Relaxed structures: amorphous In57Ga38Si5 oxide

A learned potential made each cell by melting and quenching, and DFT then relaxed it at 0 K.

A cell of the glass, with its volume free (Ga15In23O61Si2), relaxed in r2SCAN+rVV10:
101
Lattice="10.852 0 0 0 10.852 0 0 0 10.852" pbc="T T T"
Ga 10.125 0.717 0.132
O 2.675 9.361 0.191
O 4.952 3.96 0.524
O 8.71 5.38 0.528
O 2.517 2.084 0.694
O 0.297 6.975 0.771
O 2.488 5.193 0.989
Ga 4.333 5.671 1.048
O 10.31 2.192 1.191
In 7.575 7.474 1.175
In 4.413 8.748 1.218
In 2.194 0.143 1.425
O 7.388 2.991 1.373
O 0.034 10.371 1.421
In 6.894 0.247 1.501
O 6.143 6.071 1.622
Ga 10.619 8.548 1.57
O 6.358 9.055 1.844
In 9.294 3.877 1.977
Ga 1.911 3.121 2.08
O 4.035 10.558 2.344
In 5.592 3.223 2.475
O 3.843 6.99 2.474
O 9.085 8.151 2.493
In 1.716 6.25 2.61
O 0.543 4.231 2.787
O 1.176 8.277 2.793
O 8.348 0.25 2.925
O 3.509 3.633 3.004
In 10.247 1.004 3.058
O 1.481 1.404 3.076
O 6.002 1.329 3.405
O 9.018 5.444 3.456
O 9.058 2.638 3.842
In 5.466 6.562 3.798
O 6.055 4.569 3.99
Ga 9.004 7.182 4.046
Ga 4.493 0.232 4.072
Ga 7.657 1.319 4.464
O 1.581 5.868 4.635
O 7.242 7.387 4.606
In 1.003 8.83 4.718
Ga 3.322 3.331 4.811
Ga 0.375 4.427 4.76
O 2.767 10.025 4.782
In 7.908 4.351 4.874
O 10.782 10.738 4.935
O 3.803 1.605 5.128
In 1.782 0.981 5.314
O 1.521 3.089 5.355
O 4.432 7.451 5.39
O 10.138 7.758 5.364
O 5.227 10.063 5.454
O 8.033 10.625 5.52
O 4.072 4.53 5.895
O 9.791 4.573 5.903
In 6.872 8.984 5.869
O 7.458 2.579 5.956
Ga 3.739 9.058 6.116
In 2.928 6.241 6.302
Ga 9.616 10.574 6.426
O 1.936 8.161 6.464
O 7.24 5.173 6.956
O 1.469 0.246 7.259
In 9.063 3.256 7.328
O 1.245 5.567 7.39
In 0.003 7.42 7.371
In 5.272 4.402 7.512
O 9.575 1.196 7.555
O 7.121 7.839 7.63
O 9.639 9.221 7.667
O 4.304 6.185 7.969
Si 7.628 6.327 8.041
O 4.105 9.036 8.036
O 0.276 3.188 8.155
O 6.737 10.686 8.172
Ga 0.448 1.377 8.252
O 9.228 6.303 8.413
Si 1.27 4.414 8.556
O 5.648 3.034 8.938
O 2.743 3.86 8.885
Ga 5.07 7.475 8.995
In 2.152 9.875 8.96
O 3.618 0.588 9.142
O 1.074 8.072 9.071
In 8.094 9.307 9.132
In 7.226 1.543 9.242
Ga 5.14 10.402 9.155
O 8.341 3.259 9.273
O 6.686 6.066 9.37
O 0.657 0.484 9.818
O 0.549 5.22 9.796
In 3.898 2.483 10.05
O 5.911 8.844 9.991
Ga 9.884 6.309 10.299
In 1.995 6.752 10.35
O 8.442 0.167 10.499
O 8.949 8.035 10.548
In 6.98 4.319 10.606
O 4.068 7.023 10.581
O 5.76 0.858 10.697

A cell of the glass, with its volume free (Ga15In23O61Si2), relaxed in r2SCAN+rVV10:
101
Lattice="10.7459 0 0 0 10.7459 0 0 0 10.7459" pbc="T T T"
Ga 1.054 9.824 0.062
O 4.564 1.636 0.252
In 1.726 6.483 0.274
O 2.875 4.653 0.39
Ga 3.876 8.718 0.35
O 9.15 2.772 0.621
Ga 4.669 5.169 0.891
In 6.891 7.65 0.943
In 7.654 4.252 1.015
O 5.515 9.4 1.016
O 0.064 7.48 1.075
O 2.514 9.737 1.258
O 10.54 10.668 1.336
Ga 8.226 1.236 1.398
O 1.814 2.517 1.374
O 0.507 4.895 1.359
O 3.74 6.924 1.368
Si 5.136 2.105 1.68
O 6.752 2.4 1.65
Si 1.92 4.137 1.662
O 6.246 5.7 1.781
O 4.59 3.58 2.134
Ga 10.127 6.109 2.318
O 8.65 7.353 2.426
In 0.354 1.567 2.603
In 9.697 9.128 2.555
O 7.793 10.498 2.554
O 8.76 4.772 2.83
O 4.887 1.185 3.011
O 2.517 4.717 3.026
O 9.08 1.966 3.145
Ga 2.39 9.834 3.095
In 5.735 9.904 3.141
O 6.166 7.83 3.228
In 4.253 7.007 3.435
O 1.003 8.672 3.473
O 1.88 0.736 3.719
O 3.88 9.098 3.792
In 7.401 6.216 3.863
O 0.19 6.026 4.023
O 0.479 3.184 4.132
In 4.926 3.312 4.226
Ga 9.386 3.546 4.195
O 9.78 10.114 4.437
O 5.448 5.375 4.537
In 8.136 0.641 4.555
Ga 1.612 4.667 4.685
Ga 1.254 7.385 4.709
O 2.868 6.507 4.969
O 6.588 10.099 5.193
O 8.478 7.355 5.25
O 6.352 2.215 5.358
O 3.2 3.617 5.383
O 8.415 4.544 5.45
In 2.191 1.711 5.493
O 9.055 1.952 5.946
Ga 10.382 9.514 6.053
O 0.458 7.877 6.345
O 0.795 5.197 6.366
In 4.44 5.68 6.406
In 9.64 6.041 6.424
In 5.638 0.561 6.638
O 3.636 0.756 6.599
In 7.391 8.472 6.6
O 0.867 0.027 6.662
In 7.522 3.183 6.916
O 1.076 2.588 6.962
Ga 10.424 1.457 7.108
O 5.759 7.183 7.105
O 8.927 9.831 7.136
O 3.302 8.654 7.327
O 5.802 4.404 7.549
O 3.13 5.738 7.971
O 8.523 6.937 7.989
In 1.815 7.402 8.006
O 6.277 9.736 7.994
In 1.649 4.263 8.079
In 2.594 10.498 8.073
O 6.076 1.793 8.344
Ga 4.918 8.389 8.369
O 8.566 4.018 8.509
O 9.657 1.333 8.731
O 3.248 2.906 8.875
Ga 5.035 3.248 8.916
In 6.859 5.841 8.868
O 0.603 6.128 9.148
In 8.941 10.181 9.24
O 0.044 9.111 9.393
O 4.17 9.861 9.492
Ga 9.65 2.965 9.611
O 0.715 3.328 9.686
O 1.702 0.529 9.77
O 5.53 7.31 9.84
In 9.66 7.219 9.876
In 5.823 0.21 9.992
O 2.424 8.113 9.999
Ga 2.167 2.238 10.234
O 5.727 4.353 10.262
O 7.729 0.597 10.481
O 8.297 8.665 10.53
O 8.15 5.913 10.613

A cell of the glass, with its volume free (Ga15In23O61Si2), relaxed in r2SCAN+rVV10:
101
Lattice="10.826 0 0 0 10.826 0 0 0 10.826" pbc="T T T"
O 8.771 0.365 0.124
In 2.82 6.227 0.213
O 9.31 5.281 0.297
O 10.38 8.332 0.429
Ga 2.392 9.246 0.563
O 5.428 1.558 0.698
O 10.675 2.764 0.804
O 1.659 0.049 0.942
Ga 4.088 2.866 0.983
In 5.47 10.24 0.977
O 1.186 5.329 1.112
O 4.234 4.776 1.189
In 8.553 9.227 1.192
In 10.528 0.807 1.342
O 6.649 5.124 1.547
In 10.369 6.583 1.625
O 2.803 7.864 1.633
Ga 8.413 4.552 1.721
O 7.973 2.692 1.849
O 8.351 7.326 2.023
O 2.773 2.583 2.189
In 0.856 3.648 2.4
O 6.873 9.549 2.628
O 9.886 10.106 2.605
Ga 5.182 5.373 2.767
O 4.295 10.37 2.811
O 9.741 4.881 2.989
In 2.461 0.791 3.083
O 5.359 7.195 3.157
Ga 7.137 7.686 3.327
O 0.407 1.62 3.358
O 5.808 2.052 3.425
Si 7.392 2.502 3.396
O 0.231 7.403 3.429
In 3.475 8.458 3.529
Ga 0.052 9.158 3.855
O 1.788 9.827 3.995
O 8.028 1.172 4.122
O 1.496 4.466 4.119
In 6.093 10.815 4.125
O 7.464 3.914 4.171
O 4.607 4.663 4.314
Ga 1.081 6.206 4.544
O 2.763 6.871 4.575
O 8.126 7.113 4.846
O 3.109 1.923 4.932
In 9.909 0.909 4.98
In 9.021 5.085 5.099
In 5.117 2.932 5.281
O 9.766 9.563 5.348
O 4.057 9.251 5.475
In 1.327 2.999 5.559
O 9.992 3.024 5.566
O 6.651 9.317 5.62
O 5.275 0.776 5.908
In 3.859 5.848 5.976
O 0.006 5.93 6.006
Ga 8.363 8.506 6.052
In 3.111 0.262 6.212
O 0.964 0.901 6.168
Si 5.306 8.638 6.321
O 5.509 7.065 6.399
O 2.296 4.31 6.845
O 6.808 2.643 6.956
O 4.962 4.377 7.029
O 8.206 4.901 7.111
O 9.331 0.796 7.373
In 9.046 2.856 7.449
O 2.536 6.954 7.361
Ga 5.795 1.256 7.643
Ga 1.06 5.632 7.668
Ga 0.358 0.316 7.836
O 7.937 8.54 7.875
O 4.862 9.026 7.907
O 2.275 10.146 7.918
O 3.961 1.601 7.987
Ga 6.605 4.291 8.022
Ga 2.995 8.458 8.249
O 10.644 4.105 8.328
In 3.603 3.726 8.513
O 10.61 6.728 8.613
O 10.442 9.738 8.778
In 8.429 10.334 8.911
O 6.679 0.616 9.069
O 0.961 1.506 9.102
In 9.064 5.428 9.088
In 6.229 7.868 9.101
O 8.105 3.344 9.308
O 2.16 5.086 9.348
O 6.999 5.934 9.282
Ga 0.15 8.202 9.546
In 2.836 0.746 9.639
O 5.483 3.816 9.623
O 2.014 8.145 9.87
In 0.86 3.485 10.026
O 4.706 6.815 10.218
O 2.966 2.726 10.322
O 3.884 9.977 10.486
In 7.285 2.015 10.642
O 6.919 9.156 10.609
Ga 5.774 5.339 10.695

A cell of the glass, with its volume free (Ga16In22O61Si2), relaxed in r2SCAN+rVV10:
101
Lattice="10.939 0 0 0 10.939 0 0 0 10.939" pbc="T T T"
O 8.703 0.364 0.126
O 2.444 8.852 0.11
O 0.664 6.605 0.254
O 5.094 6.782 0.34
O 0.828 0.622 0.354
In 8.054 4.773 0.418
In 2.232 5.034 0.36
In 4.998 2.692 0.513
O 9.504 8.794 0.638
O 7.61 6.877 0.793
O 6.447 9.134 1.009
In 2.605 10.683 1.035
Ga 7.883 1.766 1.232
Si 6.177 7.53 1.213
O 6.135 0.982 1.318
Ga 1.535 7.784 1.445
In 10.308 10.619 1.485
O 2.841 6.51 1.651
O 6.85 3.436 1.77
O 3.863 3.817 1.894
O 9.249 5.36 1.984
O 1.107 4.114 2.066
In 9.058 7.5 2.321
O 1.134 9.46 2.297
Ga 5.793 10.398 2.251
O 8.906 1.085 2.648
O 4.049 10.06 2.556
O 2.179 0.954 2.818
Ga 10.824 5.193 2.826
O 5.786 7.356 2.79
In 4.252 5.83 2.914
O 0.18 7.095 2.917
In 2.418 2.917 3.081
O 9.571 9.497 3.369
Ga 6.533 3.404 3.69
O 6.77 9.823 3.713
Ga 2.956 10.659 3.934
Ga 8.348 10.806 3.917
O 5.475 4.823 4.227
O 8.165 7.025 4.194
In 0.408 8.727 4.242
O 5.599 1.928 4.289
O 2.791 6.347 4.294
Ga 6.619 8.074 4.521
O 8.163 3.713 4.581
O 10.522 4.961 4.653
O 2.345 9.185 4.839
O 2.497 3.286 5.116
Ga 8.747 5.531 5.205
O 2.994 0.646 5.549
In 1.525 5.2 5.501
O 5.053 7.573 5.47
O 8.275 0.501 5.61
Ga 3.127 7.615 5.626
O 10.878 1.629 5.66
In 9.025 2.404 5.933
In 4.542 2.027 6.041
O 1.127 7.229 6.018
In 5.316 5.489 6.225
O 10.372 9.026 6.241
O 7.183 8.71 6.299
Ga 1.349 2.405 6.388
O 7.378 5.362 6.497
O 3.297 5.605 6.758
O 9.649 6.479 6.851
Si 10.8 7.606 6.957
In 8.678 9.923 6.993
Ga 2.993 10.569 7.103
O 0.811 4.127 7.214
O 5.256 3.551 7.282
O 3.416 8.68 7.262
O 4.768 0.297 7.441
In 5.533 8.762 7.52
O 2.642 2.186 7.731
O 8.384 2.915 7.947
In 7.832 6.332 8.234
O 5.672 6.767 8.209
In 2.85 4.296 8.347
Ga 6.636 3.329 8.513
O 0.396 7.821 8.476
O 8.123 0.056 8.588
O 1.963 10.442 8.578
O 10.619 1.834 8.771
In 10.48 3.921 8.906
O 8.48 8.213 8.919
In 2.37 8.26 9.126
Ga 5.057 0.496 9.294
O 3.015 6.272 9.433
O 5.691 9.696 9.411
In 1.594 1.397 9.532
Ga 8.931 1.478 9.452
O 6.716 4.861 9.611
O 9.335 5.485 9.609
O 6.139 1.964 9.682
Ga 4.92 5.882 9.72
O 1.42 3.682 9.908
O 4.155 4.15 10.108
In 10.09 7.406 10.125
In 7.686 9.643 10.264
O 3.685 1.043 10.539
O 8.701 2.852 10.795

A cell of the glass, with its volume free (Ga15In23O61Si2), relaxed in r2SCAN+rVV10:
101
Lattice="10.8984 0 0 0 10.8984 0 0 0 10.8984" pbc="T T T"
O 7.072 7.505 0.114
O 0.375 10.676 0.29
O 5.3 5.134 0.431
O 10.585 2.528 0.594
O 7.728 0.515 0.683
O 9.06 5.6 0.726
O 0.636 7.855 0.719
O 2.583 1.804 0.984
In 8.726 2.356 1.314
O 3.258 10.108 1.261
O 4.151 7.383 1.357
O 5.12 1.171 1.491
Si 3.555 0.771 1.744
In 1.312 3.369 1.679
O 3.023 4.8 1.767
O 9.2 9.219 1.851
O 0.524 5.175 2.228
Ga 4.84 5.616 2.234
In 7.586 7.955 2.33
Ga 9.658 5.411 2.428
Ga 10.857 8.465 2.367
Ga 4.109 8.855 2.41
O 5.945 9.341 2.48
In 6.67 0.37 2.699
O 6.615 6.194 2.782
O 8.662 3.919 2.938
Ga 2.065 6.018 2.979
O 3.216 0.826 3.346
O 8.562 1.153 3.262
O 9.49 7.028 3.257
O 0.665 2.312 3.411
O 1.268 7.635 3.416
O 5.211 4.05 3.582
O 0.407 10.091 3.577
O 3.831 6.396 3.759
Ga 1.422 0.765 3.987
O 3.494 9.022 4.128
In 7.044 4.728 4.243
In 9.696 2.746 4.4
O 8.097 8.83 4.488
O 5.871 0.907 4.619
O 1.893 4.858 4.57
In 9.438 10.501 4.583
In 3.855 4.365 5.107
In 1.449 8.789 5.2
In 4.26 10.651 5.195
Ga 4.281 7.526 5.253
O 10.228 4.472 5.383
In 9.39 7.257 5.4
O 2.113 0.15 5.635
O 10.362 1.229 5.63
O 7.758 3.101 5.626
Si 0.774 5.07 5.763
O 7.842 5.927 5.766
O 5.474 8.885 5.807
Ga 6.889 1.478 6.057
O 4.875 5.93 6.107
O 0.433 6.653 6.052
Ga 7.211 9.191 6.119
O 10.442 9.161 6.064
O 7.996 0.003 6.237
O 2.862 7.9 6.443
O 3.98 2.88 6.602
O 1.529 4.423 7.036
O 4.337 0.202 7.241
In 2.556 1.372 7.338
In 8.188 4.595 7.327
O 8.325 8.291 7.334
In 9.715 1.521 7.568
O 6.69 1.815 7.875
Ga 5.115 6.04 7.919
Ga 5.252 2.957 7.975
Ga 10.016 9.167 7.97
In 2.015 6.976 8.107
O 0.827 2.029 8.226
O 9.645 3.48 8.24
O 6.198 4.552 8.195
Ga 0.596 3.992 8.622
O 5.868 7.569 8.588
O 0.76 8.59 8.625
Ga 4.086 10.158 8.787
O 9.589 10.817 8.776
O 3.566 5.706 8.853
O 0.526 5.819 9.029
O 8.379 5.91 9.033
Ga 7.666 7.636 9.056
O 2.518 0.186 9.243
O 3.378 8.498 9.425
O 4.499 2.559 9.602
O 9.227 8.457 9.721
O 5.536 10.229 9.913
O 1.673 3.617 10.181
In 1.147 1.477 10.285
In 6.1 1.343 10.391
In 10.253 6.718 10.376
In 3.598 4.321 10.491
In 1.708 9.288 10.455
In 5.133 8.103 10.57
In 7.243 5.124 10.687
O 7.321 3.053 10.878
In 9.285 10.211 10.885

A cell of the glass, with its volume free (Ga15In23O61Si2), relaxed in r2SCAN+rVV10:
101
Lattice="11.0009 0 0 0 11.0009 0 0 0 11.0009" pbc="T T T"
In 3.155 6.832 0.025
In 2.425 10.206 0.223
In 6.875 1.23 0.648
O 4.857 7.872 0.626
O 9.406 8.559 0.82
O 4.569 10.532 0.772
In 10.874 7.133 0.899
O 1.793 8.311 0.994
In 9.878 2.097 1.121
O 9.508 4.308 1.106
In 3.696 1.863 1.166
In 1.137 4.213 1.249
O 5.959 4.793 1.455
O 7.164 10.414 1.719
O 10.158 0.178 1.925
O 2.257 0.521 1.865
O 3.003 3.609 1.991
Ga 8.911 9.818 2.033
O 7.957 2.307 2.185
O 3.26 6.208 2.185
In 7.827 4.57 2.296
In 5.437 6.703 2.272
O 0.476 5.941 2.482
O 5.25 1.483 2.59
O 0.228 2.831 2.72
O 7.537 6.639 2.652
In 5.276 10.198 2.693
In 2.361 7.844 3.114
In 0.709 0.731 3.22
Ga 3.523 4.649 3.434
O 4.574 8.417 3.451
O 8.706 9.127 3.769
O 1.331 9.442 3.867
Ga 8.32 2.232 4.029
In 10.785 4.612 3.972
O 8.734 4.05 4.139
O 4.956 5.6 4.136
Si 5.279 1.753 4.202
Ga 8.257 7.337 4.159
O 1.94 4.811 4.534
O 9.538 1.037 4.633
O 5.094 0.158 4.685
O 4.07 2.756 4.659
O 6.673 2.229 4.822
O 9.721 6.47 4.892
O 1.363 0.783 5.196
O 2.648 7.209 5.294
In 4.832 7.375 5.361
O 6.971 7.68 5.46
In 8.717 10.362 5.452
Ga 1.291 9.956 5.612
O 10.828 3.377 5.693
Si 2.098 5.769 5.857
O 10.492 9.573 6.209
Ga 0.488 1.849 6.426
Ga 5.455 10.649 6.469
In 10.297 7.543 6.587
O 4.458 9.113 6.583
In 3.681 2.809 6.715
In 9.231 4.073 6.681
O 7.395 4.95 6.731
O 0.744 6.013 6.709
O 3.115 4.976 6.83
O 7.261 10.681 6.826
Ga 7.082 6.757 7.119
O 1.833 9.791 7.347
O 5.285 6.656 7.355
O 4.639 0.994 7.462
O 1.878 2.43 7.544
O 8.025 2.509 7.616
O 10.657 0.932 7.817
O 8.662 7.218 7.787
Ga 6.706 3.729 7.951
Ga 3.265 8.785 7.984
O 4.922 3.737 8.081
Ga 4.141 5.586 8.303
O 10.33 4.364 8.446
Ga 0.066 9.977 8.397
O 0.077 8.064 8.536
In 8.206 0.699 8.634
O 2.889 7.109 8.76
In 0.545 6.064 8.904
O 9.268 10.013 8.978
Ga 4.58 0.684 9.295
In 1.142 1.656 9.332
O 3.941 9.755 9.438
O 7.082 4.516 9.633
O 6.716 8.267 9.602
In 8.729 8.158 9.732
O 6.325 0.162 9.779
O 0.896 10.656 9.936
In 9.108 4.295 10.087
O 4.174 5.216 10.129
O 3.086 1.323 10.17
O 9.769 6.374 10.272
O 8.55 1.919 10.453
Ga 5.533 9.259 10.51
Ga 5.603 4.261 10.742
O 0.417 2.83 10.834
O 1.352 5.749 10.801
O 5.346 2.445 10.928
